Relaxed surfaces of ErAl2Si2 (P-3m1)

Miller indices refer to the conventional cell with roughly a = 4.2 Å, c = 6.5 Å. A slab's termination, or an adsorbate's site, needn't be the most stable one. Unless it was free, the lattice is the bulk crystal's, which may come from another functional.

A (01-11) slab (6 Al, 3 Er and 6 Si atoms), relaxed in RPBE:
15
Lattice="4.2243 0 0 -2.1121 7.5101 0 0 0 23.6685" pbc="T T F"
Al 2.112 4.363 8.06
Si 0 5.552 8.331
Si 2.112 2.013 8.684
Er -0.001 0.05 8.839
Al 0 3.173 9.601
Al 0 6.077 10.827
Si 2.112 7.21 11.641
Er 2.112 1.782 11.834
Si 0 3.864 12.028
Al 2.112 4.998 12.842
Al 0 0.391 14.068
Er 0.001 3.514 14.83
Si 2.112 1.551 14.984
Si 2.112 5.522 15.338
Al 0 6.711 15.608

A (01-11) slab with H added as an adsorbate (12 Al, 6 Er, 1 H and 12 Si atoms), relaxed in RPBE with the first 18 atoms held:
31
Lattice="2.1121 7.5101 0 -8.4485 0 0 0 0 23.6685" pbc="T T F"
Al -6.337 4.363 6.81
Al -2.113 4.363 6.81
Si -4.225 5.552 7.081
Si 0 5.552 7.081
Si -6.337 2.013 7.434
Si -2.112 2.013 7.434
Er -4.225 0.05 7.589
Er -0.001 0.05 7.589
Al -4.225 3.173 8.351
Al 0 3.173 8.351
Al -4.224 6.077 9.577
Al 0 6.077 9.577
Si -6.337 7.21 10.391
Si -2.112 7.21 10.391
Er -6.336 1.782 10.584
Er -2.112 1.782 10.584
Si -4.224 3.864 10.778
Si 0 3.864 10.778
Al -6.335 5.008 11.631
Al -2.115 5.006 11.631
Al -4.277 0.334 12.856
Al 0.049 0.338 12.857
Er -4.231 3.486 13.592
Er 0.004 3.497 13.61
Si -6.338 1.519 13.677
Si -2.114 1.493 13.7
Si -6.277 5.526 14.101
Si -2.176 5.52 14.103
Al -0.002 6.635 14.308
Al -4.226 6.812 14.924
H -4.23 6.917 16.527

A (01-11) slab with N added as an adsorbate (12 Al, 6 Er, 1 N and 12 Si atoms), relaxed in RPBE with the first 18 atoms held:
31
Lattice="2.1121 7.5101 0 -8.4485 0 0 0 0 23.6685" pbc="T T F"
Al -6.337 4.363 6.81
Al -2.113 4.363 6.81
Si -4.225 5.552 7.081
Si 0 5.552 7.081
Si -6.337 2.013 7.434
Si -2.112 2.013 7.434
Er -4.225 0.05 7.589
Er -0.001 0.05 7.589
Al -4.225 3.173 8.351
Al 0 3.173 8.351
Al -4.224 6.077 9.577
Al 0 6.077 9.577
Si -6.337 7.21 10.391
Si -2.112 7.21 10.391
Er -6.336 1.782 10.584
Er -2.112 1.782 10.584
Si -4.224 3.864 10.778
Si 0 3.864 10.778
Al -6.338 4.985 11.639
Al -2.107 4.997 11.585
Al 0.014 0.332 12.848
Al -4.235 0.377 12.822
Er -4.163 3.497 13.572
Si -6.331 1.617 13.682
Er 0.006 3.625 13.739
Si -2.073 1.466 13.791
Si -2.237 5.57 14.038
Si -6.22 5.511 14.122
Al -4.236 6.826 14.518
Al -0.194 6.706 14.711
N 0.815 5.24 15.103

A (01-11) slab with N added as an adsorbate (12 Al, 6 Er, 1 N and 12 Si atoms), relaxed in RPBE with the first 18 atoms held:
31
Lattice="2.1121 7.5101 0 -8.4485 0 0 0 0 23.6685" pbc="T T F"
Al -6.337 4.363 6.81
Al -2.113 4.363 6.81
Si -4.225 5.552 7.081
Si 0 5.552 7.081
Si -6.337 2.013 7.434
Si -2.112 2.013 7.434
Er -4.225 0.05 7.589
Er -0.001 0.05 7.589
Al -4.225 3.173 8.351
Al 0 3.173 8.351
Al -4.224 6.077 9.577
Al 0 6.077 9.577
Si -6.337 7.21 10.391
Si -2.112 7.21 10.391
Er -6.336 1.782 10.584
Er -2.112 1.782 10.584
Si -4.224 3.864 10.778
Si 0 3.864 10.778
Al -6.297 5.01 11.582
Al -2.08 4.999 11.615
Al -0.027 0.307 12.784
N -7.117 1.585 12.776
Al -3.96 0.276 12.877
Er 0.263 3.372 13.569
Er -4.002 3.502 13.626
Si -1.969 1.53 13.811
Si -5.882 1.445 14.084
Si -1.864 5.402 14.145
Si -6.138 5.548 14.062
Al -3.955 6.593 14.61
Al 0.184 6.696 14.581

A (01-11) slab with N added as an adsorbate (12 Al, 6 Er, 1 N and 12 Si atoms), relaxed in RPBE with the first 18 atoms held:
31
Lattice="2.1121 7.5101 0 -8.4485 0 0 0 0 23.6685" pbc="T T F"
Al -6.337 4.363 6.81
Al -2.113 4.363 6.81
Si -4.225 5.552 7.081
Si 0 5.552 7.081
Si -6.337 2.013 7.434
Si -2.112 2.013 7.434
Er -4.225 0.05 7.589
Er -0.001 0.05 7.589
Al -4.225 3.173 8.351
Al 0 3.173 8.351
Al -4.224 6.077 9.577
Al 0 6.077 9.577
Si -6.337 7.21 10.391
Si -2.112 7.21 10.391
Er -6.336 1.782 10.584
Er -2.112 1.782 10.584
Si -4.224 3.864 10.778
Si 0 3.864 10.778
Al -6.339 5.004 11.552
Al -2.108 4.978 11.622
Al -4.176 0.356 12.816
Al -0.057 0.484 12.772
Si -6.325 1.394 13.728
Si -2.138 1.659 13.701
Er -4.4 3.521 13.709
Er 0.206 3.526 13.733
Si -6.322 5.768 13.941
Si -2.066 5.504 14.094
Al -0.008 6.819 14.427
N -6.314 2.901 14.601
Al -4.161 6.652 14.645

A (01-11) slab (12 Al, 6 Er and 12 Si atoms), relaxed in RPBE with the first 18 atoms held:
30
Lattice="2.1121 7.5101 0 -8.4485 0 0 0 0 23.6685" pbc="T T F"
Al -6.337 4.363 6.81
Al -2.113 4.363 6.81
Si -4.225 5.552 7.081
Si 0 5.552 7.081
Si -6.337 2.013 7.434
Si -2.112 2.013 7.434
Er -4.225 0.05 7.589
Er -0.001 0.05 7.589
Al -4.225 3.173 8.351
Al 0 3.173 8.351
Al -4.224 6.077 9.577
Al 0 6.077 9.577
Si -6.337 7.21 10.391
Si -2.112 7.21 10.391
Er -6.336 1.782 10.584
Er -2.112 1.782 10.584
Si -4.224 3.864 10.778
Si 0 3.864 10.778
Al -6.336 5.01 11.617
Al -2.113 5.009 11.616
Al -4.222 0.4 12.83
Al -0.004 0.401 12.83
Er -4.225 3.52 13.585
Er -0.001 3.519 13.584
Si -6.336 1.56 13.753
Si -2.113 1.563 13.757
Si -6.339 5.539 14.112
Si -2.112 5.54 14.11
Al -4.225 6.729 14.403
Al -0.001 6.733 14.423
